Relaxed surfaces of Pd5Pt3SiAs15 (R3)

Miller indices refer to the conventional cell with roughly a = 8.5 Å, c = 20.8 Å. A slab's termination, or an adsorbate's site, needn't be the most stable one. Unless it was free, the lattice is the bulk crystal's, which may come from another functional.

A (01-12) slab (30 As, 10 Pd, 6 Pt and 2 Si atoms), relaxed in r2SCAN with the first 24 atoms held:
48
Lattice="8.5014 0 0 0 8.5041 0 0 0 24.714" pbc="T T F"
As 0.853 2.293 5.993
As 6.204 3.37 5.992
As 5.103 6.56 5.959
As 1.959 7.649 5.976
Pd 4.129 4.4 6.735
Pt 4.078 0.101 6.814
Pd 8.379 0.148 6.754
Pd 8.345 4.375 6.754
As 6.238 1.281 7.23
As 2.941 2.248 7.229
As 2.012 5.57 7.233
As 7.175 6.501 7.221
As 1.003 0 8.907
As 0 3.287 8.923
As 5.23 4.267 8.907
Si 4.251 7.516 8.906
Pd 2.12 2.139 9.611
Pd 6.381 2.14 9.61
Pt 2.17 6.4 9.587
Pt 6.33 6.399 9.588
As 4.251 0.949 10.276
As 3.267 4.269 10.301
As 0 5.252 10.312
As 7.506 8.498 10.285
As 1.142 2.12 11.944
As 6.384 3.12 11.929
As 5.395 6.383 11.936
As 2.151 7.345 11.924
Pt 8.487 4.211 12.63
Pd 4.269 4.267 12.623
Pd 0.025 8.503 12.611
Pd 4.246 8.494 12.639
As 6.407 1.125 13.283
As 3.135 2.117 13.306
As 2.137 5.342 13.307
As 7.409 6.345 13.318
As 0.799 0.149 15.024
Si 8.351 3.377 14.954
As 5.082 4.39 15.024
As 4.103 7.713 15.047
Pt 1.934 2.303 15.429
Pt 6.236 2.258 15.419
Pd 1.953 6.524 15.449
Pd 6.214 6.564 15.472
As 8.301 5.487 16.063
As 2.913 4.421 16.182
As 7.213 0.191 16.262
As 4.048 1.307 16.253

A (01-12) slab with H added as an adsorbate (30 As, 1 H, 10 Pd, 6 Pt and 2 Si atoms), relaxed in r2SCAN with the first 24 atoms held:
49
Lattice="8.5014 0 0 0 8.5041 0 0 0 24.714" pbc="T T F"
As 0.853 2.293 5.993
As 6.204 3.37 5.992
As 5.103 6.56 5.959
As 1.959 7.649 5.976
Pd 4.129 4.4 6.735
Pt 4.078 0.101 6.814
Pd 8.379 0.148 6.754
Pd 8.345 4.375 6.754
As 6.238 1.281 7.23
As 2.941 2.248 7.229
As 2.012 5.57 7.233
As 7.175 6.501 7.221
As 1.003 0 8.907
As 0 3.287 8.923
As 5.23 4.267 8.907
Si 4.251 7.516 8.906
Pd 2.12 2.139 9.611
Pd 6.381 2.14 9.61
Pt 2.17 6.4 9.587
Pt 6.33 6.399 9.588
As 4.251 0.949 10.276
As 3.267 4.269 10.301
As 0 5.252 10.312
As 7.506 8.498 10.285
As 6.394 3.112 11.933
As 5.373 6.365 11.901
As 2.145 7.336 11.923
As 1.145 2.121 11.951
Pd 4.277 4.244 12.622
Pd 0.029 8.49 12.613
Pd 4.247 8.477 12.632
Pt 8.491 4.208 12.676
As 6.408 1.109 13.27
As 3.138 2.102 13.311
As 2.149 5.334 13.308
As 7.362 6.34 13.254
Si 8.397 3.269 14.94
As 0.866 0.083 15.023
As 5.14 4.298 15.016
As 4.172 7.64 15.014
Pt 6.288 2.153 15.445
Pt 2.002 2.231 15.459
Pd 2.044 6.458 15.494
Pd 6.295 6.478 15.481
As 8.393 5.353 16.126
As 3.004 4.346 16.226
As 7.296 0.094 16.286
As 4.103 1.2 16.296
H 8.294 5.111 17.623

A (01-12) slab with H added as an adsorbate (30 As, 1 H, 10 Pd, 6 Pt and 2 Si atoms), relaxed in r2SCAN with the first 24 atoms held:
49
Lattice="8.5014 0 0 0 8.5041 0 0 0 24.714" pbc="T T F"
As 7.211 0.197 5.944
As 4.041 1.306 5.945
As 2.914 4.427 6.01
As 8.295 5.494 6.099
Pd 1.946 6.532 6.748
Pd 6.211 6.567 6.738
Pt 1.925 2.309 6.77
Pt 6.229 2.273 6.77
As 0.787 0.153 7.194
Si 8.348 3.403 7.24
As 5.068 4.394 7.195
As 4.1 7.727 7.176
As 6.388 1.152 8.899
As 3.102 2.136 8.896
As 2.118 5.385 8.894
As 7.357 6.36 8.903
Pd 4.251 0.01 9.59
Pt 0.001 4.23 9.556
Pd 4.251 4.259 9.599
Pd 0 8.495 9.61
As 1.134 2.131 10.285
As 6.384 3.12 10.287
As 5.381 6.387 10.312
As 2.139 7.355 10.311
As 4.267 0.936 11.947
As 3.261 4.254 11.904
As 0.002 5.246 11.934
As 7.518 8.488 11.96
Pd 2.16 2.133 12.593
Pd 6.385 2.117 12.638
Pt 2.167 6.368 12.616
Pt 6.34 6.404 12.635
As 5.236 4.25 13.244
As 0.043 3.239 13.269
Si 4.256 7.467 13.274
As 1.047 8.474 13.296
As 6.284 1.142 14.969
As 3.004 2.178 14.98
As 2.069 5.506 14.958
As 7.246 6.456 14.992
Pt 4.123 0.008 15.406
Pd 8.451 0.087 15.47
Pd 4.177 4.343 15.487
Pd 8.443 4.321 15.477
As 6.285 3.271 16.133
As 0.942 2.235 16.249
As 5.17 6.48 16.275
As 2.013 7.572 16.258
H 6.216 2.891 17.602

A (01-12) slab with S added as an adsorbate (30 As, 10 Pd, 6 Pt, 1 S and 2 Si atoms), relaxed in r2SCAN with the first 24 atoms held:
49
Lattice="8.5014 0 0 0 8.5041 0 0 0 24.714" pbc="T T F"
As 0.853 2.293 5.993
As 6.204 3.37 5.992
As 5.103 6.56 5.959
As 1.959 7.649 5.976
Pd 4.129 4.4 6.735
Pt 4.078 0.101 6.814
Pd 8.379 0.148 6.754
Pd 8.345 4.375 6.754
As 6.238 1.281 7.23
As 2.941 2.248 7.229
As 2.012 5.57 7.233
As 7.175 6.501 7.221
As 1.003 0 8.907
As 0 3.287 8.923
As 5.23 4.267 8.907
Si 4.251 7.516 8.906
Pd 2.12 2.139 9.611
Pd 6.381 2.14 9.61
Pt 2.17 6.4 9.587
Pt 6.33 6.399 9.588
As 4.251 0.949 10.276
As 3.267 4.269 10.301
As 0 5.252 10.312
As 7.506 8.498 10.285
As 6.395 3.131 11.937
As 5.394 6.373 11.906
As 2.148 7.335 11.923
As 1.141 2.126 11.951
Pd 4.273 4.259 12.628
Pd 0.028 8.488 12.595
Pd 4.252 8.474 12.633
Pt 8.499 4.233 12.663
As 6.408 1.108 13.253
As 3.142 2.11 13.293
As 2.145 5.35 13.324
As 7.357 6.37 13.312
Si 8.383 3.249 14.903
As 0.859 0.088 14.991
As 5.125 4.317 15.024
As 4.195 7.632 15.035
Pt 1.999 2.244 15.438
Pt 6.286 2.169 15.414
Pd 2.049 6.474 15.527
Pd 6.315 6.462 15.562
As 3.004 4.349 16.25
As 8.418 5.315 16.15
As 7.316 0.15 16.283
As 4.106 1.205 16.262
S 7.059 5.523 17.792

A (01-12) slab with S added as an adsorbate (30 As, 10 Pd, 6 Pt, 1 S and 2 Si atoms), relaxed in r2SCAN with the first 24 atoms held:
49
Lattice="8.5014 0 0 0 8.5041 0 0 0 24.714" pbc="T T F"
As 7.211 0.197 5.944
As 4.041 1.306 5.945
As 2.914 4.427 6.01
As 8.295 5.494 6.099
Pd 1.946 6.532 6.748
Pd 6.211 6.567 6.738
Pt 1.925 2.309 6.77
Pt 6.229 2.273 6.77
As 0.787 0.153 7.194
Si 8.348 3.403 7.24
As 5.068 4.394 7.195
As 4.1 7.727 7.176
As 6.388 1.152 8.899
As 3.102 2.136 8.896
As 2.118 5.385 8.894
As 7.357 6.36 8.903
Pd 4.251 0.01 9.59
Pt 0.001 4.23 9.556
Pd 4.251 4.259 9.599
Pd 0 8.495 9.61
As 1.134 2.131 10.285
As 6.384 3.12 10.287
As 5.381 6.387 10.312
As 2.139 7.355 10.311
As 3.279 4.25 11.907
As 0.006 5.243 11.938
As 4.269 0.948 11.955
As 7.519 8.495 11.962
Pd 2.152 2.137 12.593
Pd 6.387 2.136 12.626
Pt 2.172 6.356 12.618
Pt 6.344 6.401 12.614
As 0.037 3.248 13.29
As 5.234 4.268 13.29
Si 4.253 7.457 13.265
As 1.053 8.473 13.283
As 6.257 1.133 14.939
As 2.993 2.189 14.973
As 2.082 5.502 14.981
As 7.236 6.468 14.966
Pt 4.105 0.007 15.38
Pd 8.44 0.1 15.446
Pd 4.198 4.313 15.527
Pd 8.442 4.343 15.505
As 0.932 2.234 16.244
As 6.288 3.237 16.169
As 5.183 6.51 16.269
As 1.998 7.58 16.25
S 4.863 3.262 17.761

A (01-12) slab with S added as an adsorbate (30 As, 10 Pd, 6 Pt, 1 S and 2 Si atoms), relaxed in r2SCAN with the first 24 atoms held:
49
Lattice="8.5014 0 0 0 8.5041 0 0 0 24.714" pbc="T T F"
As 0.853 2.293 5.993
As 6.204 3.37 5.992
As 5.103 6.56 5.959
As 1.959 7.649 5.976
Pd 4.129 4.4 6.735
Pt 4.078 0.101 6.814
Pd 8.379 0.148 6.754
Pd 8.345 4.375 6.754
As 6.238 1.281 7.23
As 2.941 2.248 7.229
As 2.012 5.57 7.233
As 7.175 6.501 7.221
As 1.003 0 8.907
As 0 3.287 8.923
As 5.23 4.267 8.907
Si 4.251 7.516 8.906
Pd 2.12 2.139 9.611
Pd 6.381 2.14 9.61
Pt 2.17 6.4 9.587
Pt 6.33 6.399 9.588
As 4.251 0.949 10.276
As 3.267 4.269 10.301
As 0 5.252 10.312
As 7.506 8.498 10.285
As 1.14 2.126 11.94
As 6.384 3.116 11.947
As 5.397 6.37 11.921
As 2.157 7.369 11.883
Pd 0.025 8.493 12.587
Pd 4.272 8.479 12.64
Pt 8.491 4.216 12.657
Pd 4.27 4.261 12.668
As 2.118 5.383 13.243
As 6.418 1.118 13.29
As 3.149 2.096 13.278
As 7.377 6.361 13.296
Si 8.455 3.229 14.908
As 0.85 0.037 14.969
As 5.276 4.355 15.067
As 4.227 7.651 15.051
Pt 2.014 2.127 15.445
Pd 2.046 6.439 15.424
Pt 6.332 2.19 15.466
Pd 6.343 6.532 15.591
As 2.954 4.284 16.028
As 8.461 5.309 16.181
As 7.34 0.154 16.34
As 4.158 1.205 16.326
S 1.663 5.319 17.732
